Relaxed crystal structures

GeSi2Se6 (C2/c), relaxed in HSEsol:
{"group": "C2/c", "cell": {"a": 13.036, "b": 13.196, "c": 6.019, "beta": 116.69}, "sites": [["Ge", "4e", 0, 0.2037, 0.25], ["Si", "8f", 0.2127, 0.4181, 0.3499], ["Se", "8f", 0.1032, 0.092, 0.5883], ["Se", "8f", 0.1202, 0.2828, 0.1064], ["Se", "8f", 0.1548, 0.4291, 0.6517]]}

HfGeS4 (Pnma), relaxed in HSEsol:
{"group": "Pnma", "cell": {"a": 15.851, "b": 3.553, "c": 11.733}, "sites": [["Hf", "4c", 0.1036, 0.25, 0.0075], ["Ge", "4c", 0.2148, 0.25, 0.2997], ["S", "4c", 0.2357, 0.25, 0.1168], ["S", "4c", 0.1503, 0.75, 0.8615], ["S", "4c", 0.0331, 0.75, 0.1186], ["S", "4c", 0.1477, 0.75, 0.3726]]}

Ge5Si3Se8S8 (P222), relaxed in HSEsol:
{"group": "P222", "cell": {"a": 14.064, "b": 5.599, "c": 10.629}, "sites": [["Ge", "2i", 0.166, 0, 0], ["Ge", "2k", 0.3355, 0.5, 0], ["Ge", "1b", 0.5, 0, 0], ["Si", "2q", 0, 0, 0.2393], ["Si", "1d", 0, 0, 0.5], ["S", "4u", 0.0845, 0.765, 0.1301], ["S", "4u", 0.0778, 0.2119, 0.37], ["Se", "4u", 0.2464, 0.2604, 0.138], ["Se", "4u", 0.4168, 0.7524, 0.1418]]}

Ge11Si3Se20S8 (P222), relaxed in HSEsol:
{"group": "P222", "cell": {"a": 28.158, "b": 5.556, "c": 10.632}, "sites": [["Ge", "2i", 0.0827, 0, 0], ["Ge", "2k", 0.1679, 0.5, 0], ["Ge", "2i", 0.2508, 0, 0], ["Ge", "2k", 0.3338, 0.5, 0], ["Ge", "2i", 0.4169, 0, 0], ["Ge", "1e", 0.5, 0.5, 0], ["Si", "2q", 0, 0, 0.2393], ["Si", "1d", 0, 0, 0.5], ["S", "4u", 0.042, 0.7627, 0.13], ["S", "4u", 0.039, 0.2128, 0.37], ["Se", "4u", 0.1231, 0.2607, 0.1382], ["Se", "4u", 0.2087, 0.7533, 0.1418], ["Se", "4u", 0.2921, 0.2509, 0.1418], ["Se", "4u", 0.3753, 0.7503, 0.1417], ["Se", "4u", 0.4584, 0.2501, 0.1417]]}

Ge15Si3Se28S8 (P222), relaxed in HSEsol:
{"group": "P222", "cell": {"a": 38.081, "b": 5.501, "c": 10.595}, "sites": [["Ge", "2i", 0.0617, 0, 0], ["Ge", "2k", 0.1255, 0.5, 0], ["Ge", "2i", 0.1878, 0, 0], ["Ge", "2k", 0.2502, 0.5, 0], ["Ge", "2i", 0.3126, 0, 0], ["Ge", "2k", 0.3751, 0.5, 0], ["Ge", "2i", 0.4375, 0, 0], ["Ge", "1e", 0.5, 0.5, 0], ["Si", "2q", 0, 0, 0.2384], ["Si", "1d", 0, 0, 0.5], ["S", "4u", 0.0313, 0.7605, 0.1294], ["S", "4u", 0.0291, 0.2134, 0.3695], ["Se", "4u", 0.0921, 0.2608, 0.1388], ["Se", "4u", 0.1562, 0.7532, 0.1421], ["Se", "4u", 0.2189, 0.251, 0.142], ["Se", "4u", 0.2814, 0.7503, 0.142], ["Se", "4u", 0.3439, 0.2501, 0.142], ["Se", "4u", 0.4063, 0.75, 0.142], ["Se", "4u", 0.4688, 0.25, 0.142]]}

Ge17Si3Se36S4 (P222), relaxed in HSEsol:
{"group": "P222", "cell": {"a": 42.717, "b": 5.514, "c": 10.971}, "sites": [["Ge", "2i", 0.0546, 0, 0], ["Ge", "2k", 0.1115, 0.5, 0], ["Ge", "2i", 0.1669, 0, 0], ["Ge", "2k", 0.2224, 0.5, 0], ["Ge", "2i", 0.2779, 0, 0], ["Ge", "2k", 0.3334, 0.5, 0], ["Ge", "2i", 0.3889, 0, 0], ["Ge", "2k", 0.4445, 0.5, 0], ["Ge", "1b", 0.5, 0, 0], ["Si", "2q", 0, 0, 0.2323], ["Si", "1d", 0, 0, 0.5], ["S", "4u", 0.0277, 0.7605, 0.1255], ["Se", "4u", 0.0286, 0.2226, 0.3661], ["Se", "4u", 0.0818, 0.2599, 0.1339], ["Se", "4u", 0.1388, 0.7531, 0.1372], ["Se", "4u", 0.1945, 0.251, 0.1371], ["Se", "4u", 0.2501, 0.7503, 0.1371], ["Se", "4u", 0.3056, 0.2501, 0.1371], ["Se", "4u", 0.3612, 0.75, 0.1371], ["Se", "4u", 0.4167, 0.25, 0.1371], ["Se", "4u", 0.4722, 0.75, 0.1371]]}

Ge15Si3Se28S8 (C2), relaxed in HSEsol:
{"group": "I2", "cell": {"a": 17.36, "b": 9.277, "c": 17.369, "beta": 89.99}, "sites": [["Si", "2a", 0, 0.0195, 0], ["Si", "4c", 0.1637, 0.2484, -0.0008], ["Ge", "4c", 0.0007, 0.0003, 0.3321], ["Ge", "4c", 0.3268, 0.0097, 0.0019], ["Ge", "4c", 0.3371, -0.0112, 0.3397], ["Ge", "4c", 0.668, -0.0072, 0.3388], ["Ge", "2b", 0.5, 0.2501, 0], ["Ge", "4c", 0.1679, 0.2474, 0.3346], ["Ge", "4c", 0.4987, 0.2528, 0.3385], ["Ge", "4c", 0.8304, 0.2528, 0.3337], ["S", "4c", 0.0814, 0.1355, 0.0688], ["Se", "4c", 0.414, 0.1298, 0.0825], ["S", "4c", 0.7566, 0.1332, 0.0707], ["Se", "4c", 0.0829, 0.1248, 0.4167], ["Se", "4c", 0.4185, 0.1208, 0.4214], ["Se", "4c", 0.7496, 0.1268, 0.419], ["Se", "4c", 0.0844, 0.1286, 0.7477], ["Se", "4c", 0.4176, 0.1202, 0.741], ["Se", "4c", 0.7483, 0.1107, 0.7424], ["Se", "4c", 0.9225, 0.8946, 0.0811], ["Se", "4c", 0.2478, 0.8773, 0.0854], ["Se", "4c", 0.591, 0.8896, 0.0841], ["Se", "4c", 0.9182, 0.873, 0.4149], ["S", "4c", 0.2649, 0.8599, 0.421], ["S", "4c", 0.5945, 0.8651, 0.4196], ["Se", "4c", 0.9171, 0.875, 0.7526], ["Se", "4c", 0.2491, 0.8727, 0.7466], ["Se", "4c", 0.5845, 0.8646, 0.7481]]}

Ge15Si3Se28S8 (Pmm2), relaxed in HSEsol:
{"group": "Pmm2", "cell": {"a": 10.797, "b": 10.723, "c": 11.504}, "sites": [["Si", "1a", 0, 0, -0.0066], ["Si", "2e", 0.3285, 0, -0.0037], ["Ge", "2g", 0, 0.327, -0.0003], ["Ge", "4i", 0.3332, 0.3275, -0.0006], ["S", "2e", 0.163, 0, 0.1055], ["Se", "1c", 0.5, 0, 0.12], ["Se", "4i", 0.1668, 0.329, 0.1313], ["Se", "2h", 0.5, 0.3318, 0.1307], ["S", "2g", 0, 0.1595, 0.8803], ["S", "4i", 0.3327, 0.1586, 0.8819], ["Se", "1b", 0, 0.5, 0.8694], ["Se", "2f", 0.3328, 0.5, 0.8684], ["Ge", "4i", 0.1666, 0.1663, 0.5001], ["Ge", "2f", 0.1666, 0.5, 0.5019], ["Ge", "2h", 0.5, 0.1661, 0.4998], ["Ge", "1d", 0.5, 0.5, 0.502], ["Se", "2g", 0, 0.1661, 0.3683], ["Se", "4i", 0.3331, 0.1662, 0.3682], ["Se", "1b", 0, 0.5, 0.37], ["Se", "2f", 0.3333, 0.5, 0.37], ["Se", "2e", 0.1666, 0, 0.6325], ["Se", "1c", 0.5, 0, 0.6323], ["Se", "4i", 0.1667, 0.3325, 0.6332], ["Se", "2h", 0.5, 0.3323, 0.633]]}

GeSe2 (P42/nmc), relaxed in HSEsol:
{"group": "P4_2/nmc", "origin": 1, "cell": {"a": 3.649, "c": 11.471}, "sites": [["Ge", "2a", 0, 0, 0], ["Se", "4d", 0, 0.5, 0.1312]]}
